Relaxed structures: P21212 Pd7Se4(100) on R-3m GeSb2Te4(0001)

3 cells of Pd7Se4(100) on 10 of GeSb2Te4(0001), with [01-1] along [41-50]; the film is strained by +0.3% and −4.6% in the plane and +3.8% along its normal. The learned potential PET-MAD placed the film on the substrate, for up to three pairs of terminations. DFT then relaxed up to 6 Å on each side of the interface, with the rest of the substrate held and the rest of the film rigid, and the same atoms of each slab alone.

The strained slab of P21212 Pd7Se4(100) alone (84 Pd and 48 Se atoms), relaxed in r2SCAN+rVV10:
132
Lattice="-2.1299 11.0674 0 -12.7795 -7.3783 0 0 0 26.88" pbc="T T F"
Se -0.816 1.635 6.59
Se -5.785 2.865 6.59
Se -10.754 4.095 6.59
Pd -11.546 -4.53 7.03
Pd -3.735 4.078 7.03
Pd -8.705 5.308 7.03
Se -9.277 -3.499 7.276
Se -1.466 5.109 7.274
Se -6.435 6.338 7.275
Pd -8.744 -0.992 7.429
Pd -13.714 0.238 7.428
Pd -5.904 8.846 7.429
Pd -1.369 -0.435 7.84
Se -3.915 0.192 7.828
Pd -6.339 0.794 7.84
Se -8.885 1.422 7.828
Pd -11.309 2.024 7.84
Se -13.855 2.652 7.828
Pd -2.4 2.22 8.327
Pd -7.369 3.449 8.327
Pd -12.339 4.679 8.327
Pd -10.819 -2.16 8.627
Pd -3.008 6.447 8.627
Pd -7.978 7.677 8.627
Pd -13.053 -3.632 8.978
Pd -5.242 4.976 8.978
Pd -10.212 6.205 8.978
Se -7.071 -1.425 9.101
Se -12.042 -0.194 9.101
Se -4.231 8.413 9.102
Se -11.708 -5.429 10.028
Pd -5.051 -0.373 10.013
Pd -10.021 0.856 10.013
Se -3.898 3.178 10.029
Se -8.868 4.408 10.029
Pd -2.211 9.465 10.013
Pd -1.07 0.933 10.408
Pd -6.04 2.162 10.408
Pd -11.009 3.392 10.408
Pd -8.909 -1.504 10.712
Pd -13.879 -0.274 10.712
Pd -6.069 8.333 10.712
Se -8.684 -3.959 11.267
Pd -11.165 -3.304 11.293
Se -13.653 -2.729 11.267
Se -3.099 0.061 11.334
Se -8.07 1.29 11.334
Se -13.039 2.52 11.334
Pd -3.355 5.304 11.294
Se -5.844 5.879 11.267
Pd -8.325 6.534 11.294
Pd -10.246 -5.9 11.97
Pd -2.436 2.708 11.97
Pd -7.406 3.938 11.97
Pd -6.811 -0.499 12.208
Pd -11.781 0.731 12.208
Pd -3.971 9.339 12.208
Se -5.484 -2.411 12.598
Se -10.454 -1.181 12.598
Se -2.644 7.427 12.598
Pd -4.686 1.242 12.68
Pd -9.656 2.472 12.68
Pd -14.626 3.702 12.68
Pd -7.553 -3.314 13.542
Pd -12.523 -2.085 13.542
Pd -4.713 6.523 13.542
Se -0.995 1.787 13.712
Se -5.965 3.017 13.712
Se -10.935 4.246 13.712
Pd -11.614 -4.602 14.031
Pd -3.804 4.006 14.031
Pd -8.774 5.236 14.031
Pd -8.745 -0.998 14.326
Pd -13.715 0.232 14.326
Pd -5.906 8.839 14.326
Se -9.538 -3.711 14.889
Pd -1.557 -0.426 14.911
Se -4.037 0.23 14.929
Pd -6.527 0.803 14.911
Se -9.007 1.46 14.929
Pd -11.496 2.033 14.911
Se -13.977 2.69 14.929
Se -1.728 4.897 14.889
Se -6.698 6.126 14.889
Pd -2.518 2.217 15.584
Pd -7.487 3.447 15.584
Pd -12.457 4.677 15.584
Pd -5.902 -3.203 15.857
Pd -10.872 -1.973 15.857
Pd -3.063 6.635 15.857
Pd -12.983 -3.737 16.274
Se -7.231 -1.279 16.267
Se -12.201 -0.049 16.267
Pd -5.174 4.871 16.274
Pd -10.143 6.101 16.274
Se -4.391 8.559 16.267
Pd -5.046 -0.449 17.132
Pd -10.016 0.781 17.132
Pd -2.207 9.389 17.132
Se -11.776 -5.552 17.338
Se -3.966 3.056 17.338
Se -8.936 4.286 17.338
Pd -1.175 0.805 17.459
Pd -6.145 2.035 17.459
Pd -11.115 3.264 17.459
Pd -8.966 -1.538 18.006
Pd -13.936 -0.308 18.006
Pd -6.127 8.3 18.006
Se -8.754 -4.132 18.517
Se -0.945 4.476 18.517
Se -5.914 5.705 18.517
Pd -11.215 -3.344 18.551
Pd -3.405 5.264 18.551
Pd -8.375 6.494 18.551
Se -3.076 -0.079 18.697
Se -8.046 1.15 18.697
Se -13.016 2.38 18.697
Pd -2.347 2.568 19.1
Pd -7.316 3.797 19.1
Pd -12.286 5.027 19.1
Pd -6.559 -0.647 19.385
Pd -11.529 0.582 19.385
Pd -3.72 9.19 19.385
Pd -4.769 1.338 19.617
Pd -9.738 2.567 19.617
Pd -14.708 3.797 19.617
Se -5.422 -2.721 20.078
Se -10.391 -1.492 20.078
Se -2.582 7.116 20.078
Pd -7.975 -2.732 20.314
Pd -12.945 -1.503 20.314
Pd -5.135 7.105 20.314
